Relaxed point defects in Ca2Pt4Zn3 (Cmce)

Each is one defect in a periodic cell, named by the atoms that it adds and removes. Nearby atoms may have rearranged, and its site needn't be the most stable one. Unless it was free, the lattice is the bulk crystal's, which may come from another functional.

One Zn vacancy (Ca12Pt24Zn17), relaxed in r2SCAN:
53
Lattice="2.7905 -7.6741 7.3945 -5.581 0 -14.7889 11.162 0 7.3945" pbc="T T T"
Pt -4.186 -1.027 -12.94
Zn -2.793 -0.001 -11.084
Pt -2.789 -2.657 -10.965
Ca -2.785 -1.62 -8.082
Pt -0.003 -2.691 -7.502
Zn -0.004 -0.042 -7.378
Ca -0.071 -5.94 -6.709
Pt 4.189 -1.038 -5.554
Zn 1.332 -3.627 -5.487
Zn 4.18 -3.626 -5.54
Pt -1.395 -1.212 -5.546
Pt 1.399 -1.069 -5.543
Ca 2.786 -6.112 -4.394
Pt 0.096 -5.044 -3.754
Pt 2.794 -2.656 -3.544
Ca -0.006 -1.62 -3.01
Ca 5.577 -1.538 -3.01
Zn 6.951 -4.041 -1.903
Pt 1.4 -6.669 -1.813
Pt 4.186 -6.643 -1.849
Zn 4.186 -4.05 -1.849
Zn 1.421 -4.041 -1.795
Ca 2.795 -1.538 -0.687
Pt 5.577 -2.656 -0.153
Pt -0.002 -2.657 -0.127
Zn 0.002 -0.001 -0.008
Pt 8.276 -5.044 0.057
Pt 2.798 -5.05 0.151
Ca 5.585 -6.112 0.696
Zn 1.395 -3.634 1.849
Zn 4.191 -3.626 1.843
Zn 7.039 -3.627 1.79
Pt 6.973 -1.069 1.846
Pt 4.183 -1.038 1.857
Ca 2.789 -6.14 2.981
Ca 8.442 -5.94 3.012
Pt 5.596 -5.001 3.544
Zn 5.597 -7.663 3.683
Zn 8.375 -0.042 3.681
Pt 8.375 -2.691 3.805
Ca 5.598 -1.61 4.405
Pt 4.185 -6.632 5.529
Pt 6.976 -6.625 5.546
Zn 4.186 -4.052 5.545
Zn 9.767 -4.052 5.546
Zn 6.976 -4.049 5.546
Pt 9.767 -6.632 5.563
Ca 8.355 -1.61 6.687
Zn 8.355 -7.663 7.408
Pt 8.357 -5.001 7.548
Ca 11.164 -6.14 8.111
Pt 11.154 -5.05 10.94
Pt 12.552 -6.669 12.904
